Relaxed structures: R-3c LaAlO3(01-12) on Fm-3m K2O(111)

3 cells of LaAlO3(01-12) on 5 of K2O(111), with [2-201] along [1-21]; the film is strained by +2.6% and −1.3% in the plane and −0.3% along its normal. The learned potential PET-MAD placed the film on the substrate, for up to three pairs of terminations. DFT then relaxed up to 6 Å on each side of the interface, with the rest of the substrate held and the rest of the film rigid, and the same atoms of each slab alone.

The strained slab of R-3c LaAlO3(01-12) alone (30 Al, 30 La and 90 O atoms), relaxed in r2SCAN+rVV10:
150
Lattice="0 7.7545 0 -11.1926 -3.8772 0 0 0 32" pbc="T T F"
O -5.804 -1.677 6.539
O -9.534 2.2 6.539
O -2.073 2.2 6.539
La -7.271 -0.134 6.816
La -11.001 3.743 6.816
La -3.54 3.743 6.816
O -11.068 -2.034 8.244
O -7.337 1.844 8.244
O -3.606 5.721 8.244
O -9.206 -0.059 8.343
O -1.744 -0.059 8.343
Al -9.235 1.89 8.316
Al -1.773 1.89 8.316
O -5.475 3.818 8.343
Al -5.504 5.767 8.316
Al -9.301 -1.908 8.649
O -7.455 -1.876 8.584
O -5.564 0.071 8.585
O -11.186 2.002 8.584
Al -5.57 1.97 8.649
O -3.724 2.002 8.584
O -9.295 3.948 8.585
O -1.833 3.948 8.585
Al -1.839 5.847 8.649
La -11.16 0.028 10.252
La -3.698 0.028 10.252
O -9.124 1.848 10.276
O -1.662 1.848 10.276
La -7.429 3.906 10.252
O -5.393 5.725 10.276
O -9.441 -1.796 10.41
La -7.42 0.007 10.379
O -5.71 2.081 10.411
La -11.151 3.884 10.379
La -3.689 3.884 10.379
O -1.98 5.958 10.41
O -7.406 -2.007 12.065
O -5.618 0.017 12.122
O -11.137 1.871 12.065
O -3.675 1.871 12.065
O -9.349 3.894 12.122
O -1.888 3.894 12.122
Al -9.281 -1.916 12.25
Al -5.542 -1.92 12.211
Al -9.272 1.957 12.211
Al -5.55 1.961 12.25
Al -1.811 1.957 12.211
Al -1.819 5.839 12.25
O -9.198 0.019 12.336
O -1.736 0.019 12.336
O -5.467 3.897 12.336
O -11.147 -1.828 12.363
O -7.416 2.049 12.363
O -3.685 5.927 12.363
La -11.137 -3.847 14.119
O -9.147 -2.027 14.112
O -5.676 -1.801 14.112
La -11.144 0.022 14.106
La -7.406 0.03 14.119
La -3.683 0.022 14.106
O -5.416 1.85 14.112
O -9.407 2.076 14.112
O -1.945 2.076 14.112
La -7.414 3.899 14.106
La -3.675 3.907 14.119
O -1.685 5.728 14.112
O -11.137 -1.997 15.861
O -9.353 0.031 15.89
O -1.891 0.03 15.89
O -7.406 1.88 15.861
O -5.622 3.908 15.89
O -3.675 5.757 15.861
Al -9.273 -1.91 15.997
Al -5.542 -1.91 15.997
Al -9.273 1.967 15.997
Al -5.542 1.968 15.997
Al -1.811 1.967 15.997
Al -1.811 5.845 15.997
O -7.409 -1.821 16.133
O -5.46 0.027 16.105
O -11.14 2.057 16.133
O -3.678 2.057 16.133
O -9.191 3.904 16.105
O -1.729 3.904 16.105
La -11.137 -3.848 17.876
O -9.4 -1.794 17.881
La -11.13 0.037 17.888
La -7.406 0.029 17.876
La -3.668 0.037 17.888
O -9.14 1.858 17.881
O -1.678 1.858 17.881
O -5.669 2.084 17.881
La -7.399 3.914 17.888
La -3.675 3.907 17.876
O -5.409 5.735 17.881
O -1.938 5.961 17.881
O -7.399 -1.99 19.631
O -11.13 1.888 19.631
O -3.668 1.888 19.631
O -5.615 0.038 19.659
O -9.346 3.915 19.659
O -1.884 3.915 19.659
Al -9.266 -1.903 19.766
Al -5.535 -1.902 19.766
Al -9.266 1.975 19.766
Al -5.535 1.975 19.766
Al -1.804 1.975 19.766
Al -1.804 5.852 19.766
O -11.133 -1.813 19.902
O -9.184 0.034 19.875
O -1.722 0.034 19.875
O -7.402 2.064 19.902
O -5.453 3.911 19.875
O -3.671 5.941 19.902
La -11.12 -3.835 21.613
O -9.113 -2.029 21.582
La -7.389 0.042 21.613
O -5.382 1.849 21.582
La -3.658 3.919 21.613
O -1.651 5.726 21.582
O -5.674 -1.791 21.709
La -11.108 0.02 21.737
La -3.647 0.02 21.737
O -9.405 2.086 21.709
O -1.943 2.086 21.709
La -7.378 3.897 21.737
Al -9.238 -1.925 23.344
Al -5.507 1.952 23.344
Al -1.776 5.829 23.344
O -11.089 -1.962 23.423
O -9.246 -0.025 23.414
O -1.784 -0.025 23.414
O -7.358 1.915 23.423
O -5.515 3.852 23.414
O -3.627 5.793 23.423
O -5.597 0.109 23.64
O -9.328 3.986 23.64
O -1.866 3.986 23.64
O -7.468 -1.787 23.724
Al -5.59 -1.807 23.666
Al -9.32 2.07 23.666
O -3.737 2.091 23.724
Al -1.859 2.07 23.666
O -0.006 5.968 23.724
La -7.589 0.227 25.179
La -0.128 0.227 25.179
La -3.859 4.104 25.179
O -9.039 1.748 25.447
O -1.577 1.748 25.447
O -5.308 5.625 25.447
